Relaxed structures from a DFT study of an interstitial O2 molecule in amorphous InGaZnO4 (cooled at 270 K/ps)

They can include metastable forms and reference structures, such as a clean host or a free molecule. Learned potentials proposed many of the starting structures, and made any amorphous part.

A periodic cell (Ga24In24O98Zn24, charge -2), relaxed in HSE06:
170
Lattice="12.9055 0 0 0 12.9055 0 0 0 12.9055" pbc="T T T"
Zn 11.812 1.946 0.045
O 6.141 9.559 0.074
Zn 11.023 11.166 0.103
In 10.235 7.693 0.319
O 0.54 0.89 0.405
Ga 4.002 2.792 0.428
O 2.994 9.921 0.578
Zn 1.417 11.312 0.731
O 5.921 5.654 0.917
O 10.592 5.671 0.949
In 3.782 6.288 0.87
O 7.003 6.608 0.925
In 0.429 6.886 0.92
O 12.62 10.53 0.921
O 5.548 12.376 0.915
O 9.252 11.354 1.138
O 8.061 3.699 1.242
O 1.058 4.917 1.244
O 8.646 8.691 1.323
In 9.527 0.538 1.536
O 5.449 2.855 1.641
O 10.652 2.444 1.657
Zn 9.751 4.205 1.859
O 11.707 7.877 1.921
In 6.617 8.432 1.912
Ga 1.443 1.237 1.967
O 3.013 2.28 2.033
Ga 6.557 4.27 1.997
O 4.571 7.871 2.143
Ga 3.147 9.059 2.195
O 1.847 7.74 2.253
O 1.954 12.415 2.254
Zn 12.27 9.648 2.586
Zn 6.429 11.96 2.629
O 3.696 5.27 2.7
Zn 9.056 10.117 2.682
In 1.979 4.123 2.947
O 8.021 0.181 2.961
O 11.145 0.183 3.017
O 0.585 2.508 2.988
Zn 10.693 6.722 3.153
O 7.092 10.186 3.202
In 4.852 1.884 3.336
In 11.56 2.167 3.599
O 6.522 5.106 3.64
O 9.489 5.182 3.609
O 3.569 10.067 3.642
O 10.68 10.234 3.847
O 4.907 12.762 3.841
In 4.729 6.532 3.963
O 6.567 7.604 4.026
O 0.663 9.4 4.02
In 2.885 11.947 3.994
O 6.747 2.421 4.188
Ga 7.992 6.274 4.208
In 1.299 7.397 4.212
O 9.221 7.734 4.175
Ga 11.024 11.97 4.422
Ga 8.064 1.18 4.487
O 9.612 2.234 4.504
O 1.573 5.349 4.615
O 12.109 7.147 4.592
O 4.139 3.084 4.846
O 2.217 0.665 5.006
O 3.25 7.759 5.117
O 11.649 4.204 5.245
In 6.927 9.276 5.229
O 12.731 11.923 5.219
In 6.054 3.935 5.46
In 9.551 4.011 5.52
In 10.399 8.714 5.549
O 12.607 1.904 5.619
Ga 3.588 9.52 5.597
Ga 0.47 10.24 5.604
Zn 5.528 12.29 5.668
O 10.021 12.748 5.736
O 5.226 10.378 5.835
O 7.288 0.244 5.947
O 7.971 5.344 5.894
O 4.808 5.603 5.907
Ga 11.92 5.913 5.885
O 2.222 10.713 5.955
Ga 0.703 0.389 6.084
Zn 3.184 1.978 6.072
Zn 2.816 5.144 6.11
O 8.697 9.943 6.067
Ga 0.243 3.499 6.495
O 12.066 9.44 6.625
Zn 10.852 1.355 6.667
O 10.504 6.72 6.794
O 2.175 3.433 6.934
O 6.598 7.988 6.931
In 8.748 11.77 7.047
O 4.733 0.579 7.121
O 0.252 5.296 7.076
O 6.596 2.98 7.187
O 9.892 2.894 7.267
Zn 8.501 6.339 7.495
In 4.854 7.022 7.523
O 1.851 0.721 7.581
O 12.258 0.468 7.749
Ga 6.503 1.202 7.702
O 3.586 8.782 7.784
O 3.063 6.063 7.943
Ga 3.441 0.173 8.376
O 12.723 3.112 8.35
Zn 11.494 9.972 8.422
O 7.443 12.647 8.422
O 10.102 11.304 8.522
Zn 11.197 6.92 8.599
Zn 2.067 7.642 8.62
O 8.755 7.885 8.604
Ga 0.621 1.526 8.732
Ga 7.09 8.573 8.731
Zn 2.985 4.283 8.798
O 6.207 10.285 8.833
O 8.326 4.894 8.907
Zn 6.665 3.768 9.021
Ga 0.192 4.997 9.002
Ga 4.392 9.91 9.008
O 3.239 11.367 8.964
O 0.372 6.891 9.05
In 10.146 3.333 9.242
O 5.731 7.492 9.432
O 6.334 1.829 9.506
In 11.37 12.637 9.51
O 11.3 5.117 9.577
O 11.242 8.508 9.605
O 3.266 1.348 9.729
O 4.66 4.013 9.705
O 12.597 11.009 9.724
O 10.16 1.334 9.883
Ga 6.921 11.697 9.9
O 1.572 4.477 10.082
In 1.609 10.995 10.236
O 0.46 0.738 10.347
Ga 4.735 2.214 10.315
O 1.694 8.916 10.306
Zn 9.492 8.447 10.412
Zn 12.835 8.032 10.624
Ga 8.381 5.368 10.711
O 7.526 8.925 10.807
O 4.369 9.569 10.866
O 8.286 11.689 11.1
O 5.61 12.25 11.112
O 9.46 3.849 11.234
O 6.856 4.501 11.2
Zn 9.205 0.496 11.338
Zn 5.066 5.219 11.325
Ga 5.849 8.352 11.322
O 9.427 6.66 11.403
Zn 2.96 8.266 11.656
Ga 1.613 0.867 11.771
In 11.112 5.114 11.862
O 4.686 7.072 11.899
O 2.318 12.017 11.911
O 12.437 3.549 12.024
O 5.166 1.978 12.087
O 12.148 7.013 12.104
O 10.18 9.493 12.083
O 2.507 2.362 12.199
In 1.542 4.261 12.159
Zn 7.838 3.172 12.345
Ga 6.241 0.519 12.467
In 4.551 10.994 12.533
O 10.717 0.252 12.609
O 7.923 1.22 12.641
O 3.715 4.502 12.642
O 2.105 6.829 12.559
In 8.216 10.161 12.553
